Relaxed point defects in La2SSe2 (Pnma)

Each is one defect in a periodic cell, named by the atoms that it adds and removes. Nearby atoms may have rearranged, and its site needn't be the most stable one. Unless it was free, the lattice is the bulk crystal's, which may come from another functional.

One S vacancy (La24S11Se24, charge +2), loosely relaxed in r2SCAN+rVV10:
59
Lattice="0 0 11.1808 11.5409 0 0 0 12.5451 0" pbc="T T T"
La 9.213 1.046 0.136
La 2.231 3.251 0.102
La 2.231 11.386 0.102
Se 7.134 3.146 0.628
Se 7.222 7.32 0.622
Se 7.133 11.493 0.627
S 11.068 3.068 1.29
S 11.069 11.576 1.288
S 11.033 7.319 1.376
La 5.614 1.048 2.141
La 5.673 5.257 2.124
La 5.672 9.384 2.124
Se 2.632 1.043 2.245
Se 2.649 5.254 2.248
Se 2.648 9.375 2.245
Se 8.416 1.05 3.309
Se 8.423 5.208 3.306
Se 8.424 9.438 3.304
La 11.424 5.238 3.442
La 11.426 9.396 3.44
La 11.447 1.05 3.453
S 5.229 3.138 4.191
S 5.234 7.321 4.214
S 5.228 11.498 4.193
Se 1.44 3.164 4.926
Se 1.433 11.479 4.926
Se 1.426 7.317 4.953
La 7.882 3.127 5.531
La 7.886 7.319 5.53
La 7.884 11.505 5.53
La 3.619 1.046 5.648
La 3.659 5.223 5.656
La 3.643 9.415 5.653
Se 10.16 1.043 6.216
Se 10.101 5.244 6.185
Se 10.103 9.387 6.184
S 6.287 1.044 6.994
S 6.318 5.202 7.012
S 6.309 9.436 7.01
La 0.081 3.253 7.588
La 0.079 11.379 7.588
La 0.131 7.316 7.7
Se 3.04 3.072 7.934
Se 3.145 7.318 7.864
Se 3.037 11.561 7.934
Se 8.922 7.323 8.9
Se 8.984 3.04 8.981
Se 8.984 11.605 8.983
La 5.886 3.124 9.056
La 5.922 7.318 9.067
La 5.885 11.511 9.057
S 0.539 5.216 9.754
S 0.54 9.417 9.754
Se 4.302 1.048 10.562
Se 4.385 5.242 10.552
Se 4.387 9.398 10.552
La 9.419 5.223 11.119
La 9.421 9.418 11.119
La 2.149 7.319 11.157

One Se vacancy (La24S12Se23, charge +2), relaxed in r2SCAN+rVV10:
59
Lattice="0 0 11.1808 11.5409 0 0 0 12.5451 0" pbc="T T T"
La 2.144 7.317 0.019
Se 7.221 3.113 0.64
Se 7.202 7.318 0.625
Se 7.222 11.523 0.638
S 11.087 3.074 1.395
S 11.03 7.32 1.397
S 11.086 11.564 1.396
La 5.667 5.225 2.107
La 5.664 9.415 2.105
La 5.813 1.045 2.233
Se 2.642 5.162 2.207
Se 2.639 9.467 2.21
Se 8.412 5.202 3.328
Se 8.41 9.443 3.327
Se 8.434 1.05 3.367
La 11.449 5.215 3.447
La 11.443 9.424 3.448
La 11.326 1.044 3.524
S 5.195 3.087 4.192
S 5.24 7.317 4.181
S 5.193 11.551 4.192
Se 1.498 3.03 4.867
Se 1.45 7.321 4.913
Se 1.5 11.606 4.867
La 7.912 7.317 5.53
La 7.88 3.161 5.601
La 3.649 5.242 5.636
La 3.652 9.394 5.634
La 7.879 11.475 5.602
La 3.688 1.046 5.827
Se 10.07 1.045 6.227
Se 10.139 5.221 6.175
Se 10.139 9.413 6.178
S 6.283 5.206 7.01
S 6.286 9.429 7.011
S 6.289 1.048 7.114
La 0.092 3.134 7.63
La 0.124 7.316 7.641
La 0.091 11.506 7.63
Se 3.14 7.317 7.842
Se 3.11 3.154 7.923
Se 3.111 11.476 7.923
Se 8.889 3.174 8.894
Se 8.925 7.323 8.906
Se 8.888 11.473 8.893
La 5.876 3.132 9.134
La 5.919 7.315 9.056
La 5.876 11.503 9.133
S 0.522 1.044 9.701
S 0.497 5.25 9.719
S 0.497 9.384 9.718
Se 4.374 5.253 10.55
Se 4.372 9.384 10.549
Se 4.139 1.045 10.944
La 2.067 3.272 11.025
La 2.065 11.364 11.027
La 9.448 1.045 11.076
La 9.409 5.239 11.14
La 9.406 9.395 11.139

One La vacancy (La23S12Se24, charge -3), loosely relaxed in r2SCAN+rVV10:
59
Lattice="0 0 11.1808 11.5409 0 0 0 12.5451 0" pbc="T T T"
La 2.109 7.318 0.001
La 2.121 3.108 0.062
La 2.119 11.525 0.062
La 9.523 1.046 0.197
Se 7.182 3.145 0.64
Se 7.192 7.317 0.61
Se 7.184 11.492 0.641
S 11.015 3.266 1.309
S 11.012 11.372 1.309
S 11.021 7.321 1.414
La 5.627 1.046 2.128
La 5.657 5.226 2.124
La 5.656 9.414 2.122
Se 2.645 5.242 2.242
Se 2.644 9.382 2.242
Se 2.641 1.037 2.269
Se 8.395 5.245 3.347
Se 8.394 9.399 3.343
Se 8.35 1.048 3.364
La 11.433 5.108 3.474
La 11.434 9.533 3.477
S 5.235 3.165 4.195
S 5.236 7.321 4.192
S 5.237 11.47 4.196
Se 1.396 7.319 4.925
Se 1.444 3.152 4.97
Se 1.441 11.491 4.972
La 3.535 1.046 5.54
La 7.949 3.073 5.528
La 7.949 11.564 5.529
La 3.592 5.197 5.625
La 7.918 7.324 5.559
La 3.588 9.445 5.624
Se 10.155 1.045 6.213
Se 10.112 5.211 6.216
Se 10.112 9.427 6.217
S 6.267 1.046 6.975
S 6.297 5.224 6.996
S 6.293 9.417 6.996
La 0.113 3.104 7.661
La 0.118 7.319 7.659
La 0.113 11.532 7.661
Se 3.134 7.319 7.837
Se 3.141 3.111 7.879
Se 3.14 11.522 7.88
Se 8.895 7.321 8.877
Se 8.924 3.115 8.975
Se 8.924 11.534 8.98
La 5.913 3.122 9.062
La 5.886 7.319 9.052
La 5.913 11.516 9.063
S 0.549 5.254 9.709
S 0.548 9.381 9.71
S 0.543 1.043 9.804
Se 4.38 1.047 10.54
Se 4.357 5.226 10.553
Se 4.356 9.414 10.552
La 9.44 5.219 11.131
La 9.439 9.416 11.129

One La vacancy (La23S12Se24, charge -2, atomic moments summing to 0.6 μB), loosely relaxed in r2SCAN+rVV10:
59
Lattice="0 0 11.1808 11.5409 0 0 0 12.5451 0" pbc="T T T"
La 2.111 7.32 0.009
La 2.134 3.118 0.064
La 2.132 11.52 0.065
La 9.555 1.046 0.172
Se 7.203 7.319 0.61
Se 7.22 11.507 0.65
Se 7.219 3.128 0.653
S 11.026 3.268 1.288
S 11.023 11.372 1.289
S 11.014 7.32 1.397
La 5.643 1.043 2.14
La 5.663 5.23 2.121
La 5.66 9.41 2.118
Se 2.645 5.241 2.247
Se 2.645 9.385 2.247
Se 2.678 1.039 2.276
Se 8.494 1.051 3.438
Se 8.389 5.255 3.352
Se 8.386 9.387 3.35
La 11.425 5.103 3.466
La 11.425 9.532 3.466
S 5.238 3.154 4.182
S 5.23 7.319 4.188
S 5.239 11.481 4.184
Se 1.379 7.318 4.92
Se 1.411 3.127 4.974
Se 1.409 11.51 4.971
La 3.532 1.047 5.549
La 7.886 3.132 5.557
La 3.579 5.199 5.617
La 7.902 7.32 5.567
La 3.579 9.441 5.615
La 7.886 11.504 5.552
Se 10.018 1.043 6.222
Se 10.108 5.205 6.214
Se 10.109 9.43 6.215
S 6.241 1.046 6.98
S 6.273 5.225 7.009
S 6.273 9.415 7.01
La 0.151 3.147 7.673
La 0.114 7.317 7.651
La 0.153 11.491 7.669
Se 3.129 7.318 7.834
Se 3.147 3.118 7.882
Se 3.147 11.518 7.878
Se 8.933 3.065 8.934
Se 8.886 7.323 8.865
Se 8.933 11.587 8.934
La 5.906 3.116 9.079
La 5.877 7.318 9.064
La 5.906 11.523 9.08
S 0.553 5.256 9.7
S 0.552 9.381 9.699
S 0.555 1.045 9.767
Se 4.39 1.048 10.56
Se 4.363 5.225 10.561
Se 4.362 9.417 10.557
La 9.45 5.222 11.113
La 9.452 9.413 11.111

One interstitial S atom (La24S13Se24, charge -2), relaxed in r2SCAN+rVV10:
61
Lattice="0 0 11.1808 11.5409 0 0 0 12.5451 0" pbc="T T T"
La 2.054 3.136 0.048
La 2.118 7.346 0.079
La 2.121 11.47 0.081
Se 7.244 7.351 0.599
Se 7.248 11.464 0.599
Se 7.525 3.133 0.713
S 4.578 3.137 0.845
S 11.029 3.135 1.444
S 10.981 7.334 1.415
S 10.976 11.484 1.412
La 5.676 1.036 2.074
La 5.678 5.237 2.074
La 5.669 9.41 2.085
Se 2.574 0.895 2.306
Se 2.573 5.369 2.305
Se 2.643 9.402 2.311
Se 8.406 1.033 3.387
Se 8.407 5.242 3.385
Se 8.391 9.41 3.362
La 11.416 1.047 3.481
La 11.416 5.222 3.48
La 11.393 9.408 3.484
S 5.252 7.321 4.172
S 5.256 11.499 4.17
S 5.259 3.134 4.268
Se 1.42 3.137 4.982
Se 1.37 7.327 4.955
Se 1.368 11.49 4.959
La 3.602 9.41 5.524
La 3.655 1.041 5.607
La 3.657 5.226 5.604
La 7.908 7.299 5.57
La 7.907 11.515 5.571
La 7.862 3.134 5.662
Se 10.142 1.042 6.235
Se 10.142 5.223 6.235
Se 10.12 9.405 6.217
S 6.301 9.406 6.911
S 6.281 1.049 7.063
S 6.282 5.223 7.06
La 0.112 3.132 7.716
La 0.149 7.329 7.69
Se 3.157 7.389 7.724
Se 3.161 11.429 7.723
La 0.15 11.489 7.691
Se 3.121 3.133 7.903
Se 8.848 3.141 8.879
Se 8.937 7.335 8.882
Se 8.94 11.481 8.885
La 5.921 7.389 9.012
La 5.923 11.428 9.012
La 5.769 3.135 9.358
S 0.517 5.254 9.749
S 0.518 1.012 9.753
S 0.527 9.407 9.763
Se 4.296 0.677 10.438
Se 4.297 5.592 10.436
Se 4.32 9.409 10.555
La 9.44 1.036 11.109
La 9.44 5.234 11.112
La 9.419 9.4 11.129

One interstitial Se atom (La24S12Se25, charge -2), relaxed in r2SCAN+rVV10:
61
Lattice="0 0 11.1808 11.5409 0 0 0 12.5451 0" pbc="T T T"
La 1.949 3.135 0.002
La 2.126 7.347 0.083
La 2.129 11.467 0.081
Se 7.258 7.373 0.595
Se 7.258 11.445 0.595
Se 7.513 3.134 0.705
Se 4.516 3.138 0.903
S 10.996 3.136 1.445
S 10.98 7.338 1.407
S 10.979 11.484 1.406
La 5.714 0.981 2.108
La 5.721 5.292 2.109
La 5.663 9.41 2.085
Se 2.568 0.857 2.31
Se 2.568 5.403 2.313
Se 2.643 9.403 2.314
Se 8.418 1.028 3.393
Se 8.42 5.248 3.391
Se 8.386 9.411 3.371
La 11.428 1.038 3.476
La 11.428 5.233 3.475
La 11.389 9.407 3.481
S 5.262 7.33 4.18
S 5.266 11.488 4.18
S 5.268 3.136 4.288
Se 1.431 3.136 4.964
Se 1.37 7.339 4.961
Se 1.368 11.479 4.966
La 3.603 9.408 5.53
La 3.658 1.038 5.604
La 3.656 5.231 5.601
La 7.917 7.304 5.582
La 7.917 11.509 5.583
La 7.866 3.134 5.666
Se 10.145 1.034 6.228
Se 10.144 5.229 6.228
Se 10.124 9.403 6.218
S 6.305 9.407 6.914
S 6.285 1.05 7.061
S 6.284 5.222 7.059
La 0.097 3.133 7.682
La 0.153 7.326 7.692
Se 3.16 7.383 7.725
Se 3.162 11.433 7.725
La 0.151 11.485 7.691
Se 3.105 3.132 7.903
Se 8.845 3.14 8.874
Se 8.936 7.339 8.873
Se 8.938 11.481 8.875
La 5.924 7.39 9.008
La 5.926 11.425 9.008
La 5.768 3.135 9.335
S 0.502 1.01 9.74
S 0.5 5.254 9.741
S 0.536 9.404 9.755
Se 4.313 0.657 10.445
Se 4.311 5.613 10.443
Se 4.324 9.408 10.555
La 9.427 1.03 11.102
La 9.426 5.239 11.104
La 9.435 9.407 11.113

One interstitial Se atom (La24S12Se25, charge -1, atomic moments summing to 0.7 μB), relaxed in r2SCAN+rVV10:
61
Lattice="0 0 11.1808 11.5409 0 0 0 12.5451 0" pbc="T T T"
La 2.121 7.357 0.082
La 2.107 11.454 0.095
Se 4.495 3.095 0.617
Se 7.239 7.347 0.618
Se 7.238 11.468 0.616
Se 7.496 3.134 0.677
S 10.994 7.327 1.425
S 10.985 11.489 1.426
S 10.954 3.135 1.477
La 5.724 1.017 2.145
La 5.71 5.234 2.125
La 5.657 9.403 2.098
Se 2.596 0.911 2.305
Se 2.601 5.324 2.3
Se 2.645 9.399 2.313
Se 8.426 1.034 3.384
Se 8.419 5.242 3.381
Se 8.396 9.412 3.354
La 11.442 1.03 3.488
La 11.436 5.235 3.483
La 11.405 9.404 3.49
S 5.272 3.133 4.241
S 5.256 7.318 4.176
S 5.262 11.499 4.186
Se 1.429 3.135 4.963
Se 1.401 7.334 4.968
Se 1.399 11.473 4.984
La 3.642 1.041 5.622
La 7.894 3.136 5.633
La 3.642 5.229 5.615
La 7.913 7.308 5.568
La 3.625 9.409 5.575
La 7.914 11.506 5.575
Se 10.144 1.025 6.228
Se 10.143 5.239 6.225
Se 10.122 9.405 6.215
S 6.301 9.412 6.939
S 6.291 1.052 7.041
S 6.29 5.229 7.033
La 0.099 3.135 7.66
La 0.144 7.336 7.69
La 0.143 11.48 7.698
Se 3.158 7.362 7.78
Se 3.161 11.477 7.796
Se 3.113 3.141 7.895
Se 8.877 3.143 8.866
Se 8.931 7.347 8.89
Se 8.932 11.47 8.895
La 5.935 7.388 9.03
La 5.941 11.436 9.03
La 5.835 3.152 9.198
S 0.487 1.005 9.743
S 0.486 5.267 9.737
S 0.529 9.404 9.769
Se 4.299 0.713 10.473
Se 4.321 5.586 10.487
Se 4.337 9.418 10.562
La 9.42 1.026 11.112
La 9.419 5.247 11.112
La 9.429 9.399 11.149
La 1.834 3.143 11.172

One interstitial La atom (La25S12Se24, charge +3), relaxed in r2SCAN+rVV10:
61
Lattice="0 0 11.1808 11.5409 0 0 0 12.5451 0" pbc="T T T"
La 9.472 5.277 0.027
La 9.472 9.356 0.023
La 2.148 3.146 0.131
La 2.172 7.321 0.113
La 2.147 11.49 0.13
Se 7.332 2.996 0.475
Se 7.335 11.642 0.469
Se 7.228 7.317 0.661
La 9.555 1.047 0.996
S 11.068 7.319 1.449
S 11.164 3.194 1.615
S 11.165 11.448 1.615
La 5.725 5.213 2.138
La 5.725 9.429 2.134
La 5.649 1.045 2.161
Se 2.721 5.196 2.325
Se 2.72 9.432 2.322
Se 2.683 1.042 2.371
Se 8.464 5.185 3.295
Se 8.463 9.456 3.293
La 11.514 5.285 3.526
La 11.511 9.352 3.523
Se 8.431 1.044 3.604
La 0.085 1.044 3.776
S 5.298 7.32 4.125
S 5.309 3.101 4.229
S 5.309 11.531 4.231
Se 1.529 7.32 5.019
Se 1.487 3.171 5.066
Se 1.486 11.465 5.066
La 7.938 7.319 5.5
La 7.93 3.289 5.595
La 3.677 5.265 5.629
La 3.678 9.372 5.63
La 7.929 11.344 5.597
La 3.692 1.046 5.69
Se 10.209 5.321 6.16
Se 10.209 9.311 6.159
Se 10.118 1.046 6.445
S 6.254 5.306 6.966
S 6.252 9.326 6.969
S 6.45 1.044 7.202
La 0.159 3.259 7.758
La 0.193 7.317 7.754
La 0.156 11.379 7.755
Se 3.093 3.091 7.928
Se 3.184 7.312 7.917
Se 3.092 11.536 7.927
Se 8.775 3.795 8.636
Se 8.773 10.847 8.63
Se 9.002 7.321 9.001
La 8.675 1.046 9.074
La 5.726 3.28 9.076
La 5.96 7.314 9.1
La 5.725 11.352 9.075
S 0.067 1.043 9.874
S 0.569 5.208 9.863
S 0.568 9.427 9.861
Se 4.327 1.045 10.611
Se 4.358 5.261 10.631
Se 4.36 9.373 10.626

One interstitial La atom (La25S12Se24, charge +4, atomic moments summing to 0.7 μB), loosely relaxed in r2SCAN+rVV10:
61
Lattice="0 0 11.1808 11.5409 0 0 0 12.5451 0" pbc="T T T"
La 2.157 3.152 0.149
La 9.483 5.287 0.069
La 2.166 7.316 0.131
La 9.487 9.345 0.069
La 2.156 11.481 0.152
Se 7.356 3.001 0.444
Se 7.36 11.633 0.438
Se 7.23 7.321 0.665
La 9.562 1.046 0.959
S 11.073 7.317 1.48
S 11.162 3.198 1.614
S 11.163 11.44 1.615
La 5.656 1.047 2.139
La 5.717 5.214 2.13
La 5.715 9.43 2.133
Se 2.714 5.206 2.342
Se 2.711 9.415 2.344
Se 2.692 1.041 2.371
Se 8.465 5.199 3.3
Se 8.47 9.447 3.301
La 11.507 5.274 3.55
La 11.505 9.36 3.548
Se 8.429 1.047 3.57
La 0.091 1.045 3.756
S 5.289 7.318 4.125
S 5.304 3.102 4.211
S 5.3 11.535 4.211
Se 1.489 7.318 5.041
Se 1.49 3.175 5.058
Se 1.488 11.461 5.061
La 7.901 7.317 5.504
La 7.908 3.277 5.555
La 3.677 5.266 5.627
La 3.678 9.37 5.632
La 7.9 11.365 5.556
La 3.692 1.048 5.669
Se 10.166 5.302 6.218
Se 10.159 9.34 6.234
Se 10.123 1.044 6.416
S 6.259 5.295 6.974
S 6.258 9.339 6.974
S 6.457 1.043 7.188
La 0.195 3.244 7.752
La 0.199 7.313 7.799
La 0.202 11.404 7.757
Se 3.104 3.085 7.917
Se 3.179 7.315 7.913
Se 3.109 11.543 7.916
Se 8.802 3.812 8.622
Se 8.811 10.823 8.62
La 8.706 1.048 8.997
Se 8.991 7.317 9.005
La 5.715 3.278 9.077
La 5.943 7.314 9.11
La 5.716 11.351 9.075
S 0.07 1.048 9.859
S 0.564 5.2 9.869
S 0.567 9.432 9.866
Se 4.325 1.042 10.604
Se 4.351 5.263 10.631
Se 4.352 9.372 10.632

S in place of one La atom (La23S13Se24, charge +1), loosely relaxed in r2SCAN+rVV10:
60
Lattice="0 0 11.1808 11.5409 0 0 0 12.5451 0" pbc="T T T"
La 9.408 5.249 0.001
La 9.562 1.028 0.085
La 2.108 7.319 0.058
La 2.123 11.476 0.092
La 2.049 3.092 0.263
Se 7.189 3.105 0.645
Se 7.178 7.308 0.58
Se 7.25 11.566 0.639
S 11.028 11.355 1.241
S 10.955 3.233 1.386
S 11.016 7.304 1.439
La 5.541 1.073 2.021
La 5.658 5.223 2.04
La 5.693 9.416 2.071
Se 2.67 9.38 2.27
Se 2.631 1.035 2.36
Se 2.64 5.187 2.356
Se 8.679 0.744 3.223
Se 8.382 5.268 3.31
Se 8.4 9.364 3.351
La 11.37 5.142 3.493
La 11.426 9.547 3.467
S 5.281 3.119 4.106
S 5.295 7.354 4.125
S 5.345 11.479 4.119
S 10.311 1.898 4.244
Se 1.367 7.307 4.912
Se 1.42 11.511 4.981
Se 1.693 3.017 5.388
La 3.71 0.866 5.491
La 7.865 3.146 5.47
La 3.718 5.37 5.462
La 7.928 7.308 5.571
La 3.589 9.417 5.577
La 7.879 11.36 5.613
Se 10.118 5.16 6.225
Se 10.141 9.397 6.23
Se 9.952 0.988 6.325
S 6.266 1.052 6.982
S 6.289 5.189 6.98
S 6.275 9.393 7.02
Se 2.922 3.236 7.48
La 0.136 7.285 7.662
La 0.243 11.423 7.679
Se 3.155 7.31 7.777
La 11.477 3.169 7.934
Se 3.201 11.49 7.854
Se 8.963 11.693 8.801
Se 8.893 7.307 8.87
Se 8.843 3.138 8.995
La 5.862 7.293 9.046
La 5.942 3.108 9.07
La 5.9 11.523 9.078
S 0.58 9.343 9.713
S 0.586 1.051 9.78
S 0.541 5.232 9.792
Se 4.258 1.126 10.449
Se 4.238 5.106 10.455
Se 4.364 9.408 10.541
La 9.475 9.388 11.088

S in place of one La atom (La23S13Se24, charge +3), loosely relaxed in r2SCAN+rVV10:
60
Lattice="0 0 11.1808 11.5409 0 0 0 12.5451 0" pbc="T T T"
La 9.516 1.039 0.148
La 2.092 7.318 0.085
La 2.031 3.127 0.265
La 2.026 11.515 0.259
Se 7.134 7.32 0.535
Se 7.175 3.073 0.62
Se 7.168 11.559 0.616
S 10.956 3.256 1.364
S 10.954 11.381 1.366
S 11.024 7.326 1.486
La 5.471 1.046 1.932
La 5.679 5.215 1.996
La 5.676 9.425 1.999
Se 2.578 1.036 2.436
Se 2.667 5.193 2.355
Se 2.662 9.439 2.351
Se 8.619 1.057 3.318
Se 8.403 5.263 3.301
Se 8.405 9.384 3.298
La 11.4 5.144 3.468
La 11.4 9.506 3.476
S 5.356 3.133 4.061
S 5.359 7.315 4.07
S 5.353 11.505 4.065
S 10.679 0.987 4.185
Se 1.369 7.322 4.902
La 3.916 1.047 5.438
Se 1.707 3.004 5.415
La 3.724 5.357 5.44
La 3.73 9.281 5.44
Se 1.712 11.625 5.417
La 7.901 3.227 5.513
La 7.962 7.322 5.549
La 7.904 11.413 5.506
Se 10.156 5.165 6.205
Se 10.157 9.472 6.211
Se 9.996 1.046 6.344
S 6.333 1.048 7.002
S 6.297 5.206 6.964
S 6.302 9.436 6.969
Se 2.952 3.283 7.5
Se 2.955 11.357 7.506
La 0.144 7.314 7.662
Se 3.168 7.318 7.722
La 11.508 3.202 7.936
La 11.506 11.439 7.943
Se 8.889 7.321 8.853
Se 8.849 3.066 8.955
La 5.841 7.318 9
Se 8.842 11.58 8.953
La 5.921 3.118 9.062
La 5.919 11.521 9.06
S 0.55 1.051 9.829
S 0.544 5.278 9.798
S 0.545 9.353 9.796
Se 4.163 1.047 10.352
Se 4.227 5.119 10.428
Se 4.223 9.519 10.425
La 9.412 9.384 11.149
La 9.413 5.257 11.153

S in place of one La atom (La23S13Se24, charge -1), loosely relaxed in r2SCAN+rVV10:
60
Lattice="0 0 11.1808 11.5409 0 0 0 12.5451 0" pbc="T T T"
La 9.421 1.034 0.048
La 2.119 3.087 0.04
La 2.12 11.53 0.043
Se 7.15 7.31 0.524
Se 7.21 3.1 0.636
Se 7.21 11.513 0.635
S 11.04 7.311 1.335
S 11.018 3.145 1.436
S 11.023 11.474 1.437
La 5.658 5.209 2.02
La 5.655 9.409 2.021
Se 2.565 1.034 2.185
Se 2.643 5.253 2.189
Se 2.644 9.355 2.188
La 5.585 1.037 2.296
Se 8.44 1.039 3.303
Se 8.425 5.28 3.259
Se 8.42 9.345 3.262
La 11.507 1.037 3.543
La 11.415 5.237 3.467
La 11.413 9.377 3.466
S 5.308 3.267 4.082
S 5.229 7.308 4.131
S 5.31 11.352 4.085
Se 1.436 7.31 4.918
Se 1.433 3.229 4.962
Se 1.434 11.39 4.965
La 7.863 3.125 5.499
La 3.668 5.174 5.493
La 7.897 7.304 5.501
La 3.667 9.444 5.492
La 7.869 11.488 5.497
Se 10.091 1.037 6.201
Se 10.078 5.207 6.198
Se 10.078 9.402 6.197
S 2.585 1.02 6.891
S 6.398 1.034 7.034
S 6.28 5.186 6.973
S 6.279 9.426 6.969
La 0.098 7.308 7.643
La 0.117 3.066 7.663
La 0.113 11.547 7.66
Se 3.131 7.306 7.754
Se 3.117 2.959 8.052
Se 3.119 11.639 8.054
Se 8.893 7.314 8.879
Se 8.973 3.138 8.954
La 5.864 7.304 8.976
Se 8.971 11.487 8.953
La 6.02 3.055 9.068
La 6.021 11.55 9.066
S 0.53 5.215 9.718
S 0.531 9.401 9.718
S 0.487 1.032 9.817
Se 4.32 5.139 10.393
Se 4.317 9.472 10.389
Se 4.444 1.033 10.647
La 9.417 5.22 11.138
La 2.124 7.306 11.13
La 9.421 9.396 11.137

S in place of one La atom (La23S13Se24, charge -3), loosely relaxed in r2SCAN+rVV10:
60
Lattice="0 0 11.1808 11.5409 0 0 0 12.5451 0" pbc="T T T"
La 2.134 11.531 0.07
La 9.548 1.037 0.191
Se 7.209 3.105 0.602
Se 7.195 7.287 0.588
Se 7.189 11.455 0.582
S 11.04 3.247 1.283
S 11.026 11.366 1.294
S 11.043 7.316 1.401
La 5.61 1.029 2.076
La 5.671 5.188 2.085
La 5.648 9.376 2.061
Se 2.63 1.058 2.243
Se 2.656 5.267 2.158
Se 2.641 9.387 2.222
Se 8.272 0.869 3.332
Se 8.426 5.214 3.286
Se 8.395 9.335 3.274
La 11.462 5.1 3.46
La 11.433 9.532 3.469
S 5.298 3.155 4.143
S 5.265 7.321 4.141
S 5.161 11.433 4.118
Se 1.745 3.363 4.918
Se 1.433 7.333 4.9
Se 1.38 11.548 4.981
S 10.727 2.044 5.062
La 7.782 11.404 5.411
La 3.568 1.074 5.514
La 8.012 3.037 5.46
La 7.942 7.279 5.522
La 3.569 9.453 5.58
La 3.733 5.288 5.656
Se 10.13 5.305 6.196
Se 10.093 9.406 6.191
Se 9.765 0.759 6.611
S 6.225 1.015 6.937
S 6.37 5.218 6.998
S 6.274 9.367 6.969
La 0.146 3.067 7.518
La 0.136 7.298 7.64
La 0.193 11.408 7.708
Se 3.152 7.345 7.839
Se 3.167 11.499 7.843
Se 3.154 3.093 7.883
Se 8.962 3.161 8.933
Se 8.911 7.354 8.887
La 5.939 3.093 9.021
La 5.909 7.3 9.045
La 5.913 11.497 9.03
Se 8.951 11.563 8.956
S 0.559 1.021 9.749
S 0.563 5.238 9.656
S 0.558 9.362 9.719
Se 4.383 1.02 10.504
Se 4.392 5.2 10.506
Se 4.354 9.403 10.521
La 9.465 5.214 11.118
La 2.13 7.291 11.144
La 9.446 9.388 11.143
La 2.131 3.109 11.167

Se in place of one La atom (La23S12Se25, charge +1), loosely relaxed in r2SCAN+rVV10:
60
Lattice="0 0 11.1808 11.5409 0 0 0 12.5451 0" pbc="T T T"
La 2.029 3.205 0.023
La 2.028 11.426 0.023
La 2.09 7.321 0.072
La 9.455 1.047 0.19
Se 7.152 3.137 0.612
Se 7.173 7.322 0.585
Se 7.152 11.502 0.613
S 10.996 3.259 1.346
S 10.997 11.387 1.355
S 11.014 7.316 1.467
La 5.665 5.223 2.067
La 5.663 9.42 2.068
Se 2.432 1.035 2.193
La 5.714 1.049 2.152
Se 2.644 5.155 2.32
Se 2.643 9.479 2.321
Se 8.38 1.048 3.314
Se 8.401 5.255 3.319
Se 8.4 9.388 3.319
La 11.409 5.15 3.454
La 11.408 9.48 3.453
Se 0.456 1.043 3.668
S 5.293 7.318 4.146
S 5.253 3.132 4.168
S 5.25 11.511 4.167
Se 1.406 7.319 4.905
Se 1.486 2.793 5.157
Se 1.502 11.839 5.167
La 7.942 3.119 5.489
La 3.703 5.292 5.548
La 3.705 9.348 5.543
La 7.938 11.515 5.488
La 7.945 7.321 5.558
La 3.842 1.052 5.716
Se 10.149 1.041 6.116
Se 10.167 5.183 6.194
Se 10.167 9.454 6.194
S 6.305 5.216 6.978
S 6.303 9.427 6.984
S 6.354 1.048 7.085
Se 3.04 3.269 7.697
La 0.144 7.317 7.652
Se 3.039 11.371 7.694
La 11.511 3.087 7.794
Se 3.168 7.32 7.771
La 11.511 11.543 7.794
Se 8.904 7.324 8.86
Se 8.847 3.111 8.962
La 5.882 7.318 9.029
Se 8.848 11.541 8.969
La 5.862 3.155 9.071
La 5.862 11.49 9.073
S 0.514 5.276 9.746
S 0.511 9.36 9.748
S 0.499 1.042 9.815
Se 4.294 5.238 10.531
Se 4.297 9.406 10.53
Se 4.207 1.047 10.624
La 9.398 5.24 11.128
La 9.403 9.396 11.132

Se in place of one La atom (La23S12Se25, charge +3), loosely relaxed in r2SCAN+rVV10:
60
Lattice="0 0 11.1808 11.5409 0 0 0 12.5451 0" pbc="T T T"
La 2.105 7.322 0.076
Se 7.19 7.318 0.616
Se 7.263 3.032 0.734
Se 7.263 11.598 0.728
S 11.03 3.193 1.323
S 11.02 11.435 1.301
S 11.01 7.315 1.424
Se 2.587 1.046 1.966
La 5.676 5.218 2.095
La 5.674 9.422 2.091
La 5.705 1.042 2.199
Se 2.637 5.14 2.291
Se 2.634 9.495 2.288
Se 8.383 5.236 3.35
Se 0.661 1.068 3.408
La 11.397 5.156 3.427
Se 8.374 9.407 3.353
La 11.39 9.487 3.417
Se 8.967 1.047 3.814
S 5.236 3.085 4.188
S 5.267 7.32 4.155
S 5.23 11.547 4.192
Se 1.395 7.325 4.881
Se 1.427 2.789 5.008
Se 1.393 11.861 4.964
La 3.667 5.304 5.565
La 7.92 7.321 5.556
La 3.67 9.333 5.57
La 7.8 3.261 5.652
La 7.8 11.375 5.652
La 3.763 1.038 5.817
Se 9.739 1.046 6.114
Se 10.156 5.201 6.175
Se 10.16 9.439 6.173
S 6.237 5.244 7.03
S 6.238 9.394 7.034
S 6.253 1.046 7.177
La 0.14 7.319 7.629
La 11.537 3.166 7.731
Se 3.027 3.27 7.744
La 0.008 11.48 7.715
Se 3.148 7.318 7.795
Se 3.034 11.373 7.758
Se 8.845 3.118 8.903
Se 8.899 7.317 8.866
Se 8.85 11.536 8.896
La 5.859 3.147 9.15
La 5.882 7.316 9.073
La 5.854 11.49 9.154
S 0.515 1.045 9.644
S 0.486 5.272 9.705
S 0.49 9.367 9.696
Se 4.327 5.233 10.559
Se 4.33 9.4 10.56
Se 4.221 1.048 10.705
La 2.036 3.254 11.106
La 9.41 5.251 11.133
La 9.417 9.378 11.114
La 2.035 11.382 11.104
La 9.545 1.042 11.158
